Relaxed structures from a DFT study of an adatom of Hf on free-standing monolayer 2H-MoSe2

They can include metastable forms and reference structures, such as a clean host or a free molecule. Learned potentials proposed many of the starting structures, and made any amorphous part.

A slab (HfMo36Se72, charge -1, net moment 1 μB), relaxed in rev-vdW-DF2:
109
Lattice="19.8217 0 0 -9.9108 17.1661 0 0 0 19" pbc="T T F"
Se 6.596 1.903 7.297
Se 9.928 1.913 7.307
Se 1.641 4.81 7.318
Se 4.946 4.761 7.297
Se 8.268 4.774 7.301
Se 11.578 4.771 7.338
Se -0.015 7.634 7.326
Se 6.621 7.642 7.308
Se 9.921 7.641 7.338
Se 3.306 7.658 7.288
Se -1.656 10.488 7.317
Se 1.659 10.505 7.304
Se 4.972 10.517 7.322
Se -3.307 13.336 7.326
Se 0.016 13.35 7.304
Se -4.924 16.182 7.318
Se -1.626 16.2 7.288
Se 1.683 16.213 7.321
Se 3.256 1.88 7.377
Se 13.25 1.916 7.384
Se -0.062 2.001 7.431
Se 14.875 4.741 7.398
Se -1.678 4.759 7.413
Se -3.314 7.621 7.355
Se 13.212 7.628 7.357
Se -4.968 10.485 7.355
Se 8.285 10.517 7.384
Se 11.544 10.512 7.399
Se -6.628 13.333 7.413
Se 3.344 13.374 7.358
Se -8.208 16.112 7.432
Se 16.541 1.846 7.539
Se 6.664 13.408 7.485
Se 9.869 13.402 7.54
Se 5.033 16.233 7.484
Se 8.446 16.32 7.878
Mo 13.177 0.002 9.047
Mo 4.958 2.862 8.979
Mo 8.256 2.859 8.964
Mo 11.554 2.865 9.01
Mo 1.624 2.979 9.041
Mo 6.604 5.721 8.965
Mo 9.909 5.721 8.993
Mo 13.207 5.725 9.034
Mo 0.008 5.761 9.03
Mo 3.317 5.767 8.968
Mo -4.956 8.583 9.027
Mo -1.652 8.599 9.005
Mo 1.654 8.6 8.975
Mo 4.954 8.591 8.972
Mo 8.259 8.574 9.011
Mo 11.562 8.575 9.034
Mo -3.29 11.436 9.005
Mo 0.004 11.446 8.979
Mo 3.299 11.442 8.997
Mo 6.59 11.411 9.048
Mo -4.918 14.293 9.03
Mo -1.636 14.299 8.975
Mo 1.647 14.302 8.997
Mo -6.518 17.083 9.041
Mo -3.258 17.155 8.968
Mo 0.006 17.161 8.971
Mo 14.85 2.87 9.114
Mo -3.315 5.75 9.063
Mo -6.589 11.42 9.063
Mo 9.91 11.426 9.115
Mo 4.929 14.29 9.114
Mo 0.48 0.278 9.167
Mo -1.694 2.937 9.166
Mo -8.214 14.23 9.166
Mo 16.442 0 9.291
Mo 8.221 14.239 9.292
Se 6.612 1.906 10.637
Se 9.885 1.902 10.649
Se 4.957 4.773 10.637
Se 8.243 4.759 10.642
Se 6.589 7.61 10.65
Se 3.311 7.656 10.647
Se -1.625 16.206 10.647
Se 3.321 1.917 10.662
Se 13.152 1.914 10.728
Se 11.537 4.769 10.683
Se 14.841 4.809 10.742
Se 1.707 4.881 10.696
Se 9.899 7.607 10.683
Se 13.213 7.629 10.703
Se -3.298 7.67 10.705
Se 0.015 7.676 10.676
Se 4.917 10.448 10.68
Se 8.233 10.433 10.729
Se 11.585 10.448 10.742
Se -4.917 10.475 10.706
Se -1.632 10.502 10.673
Se 1.643 10.489 10.657
Se -3.256 13.341 10.676
Se -0.005 13.345 10.656
Se 3.239 13.314 10.709
Se -4.83 16.204 10.697
Se 1.596 16.201 10.679
Se -1.658 4.895 10.763
Se 6.487 13.19 10.809
Se -6.5 13.283 10.764
Se 4.755 16.189 10.808
Se 16.47 1.972 10.861
Se 0.032 2.249 10.93
Se 9.943 13.278 10.862
Se -7.946 16.069 10.929
Se 7.61 15.838 11.357
Hf 9.685 17.034 11.712
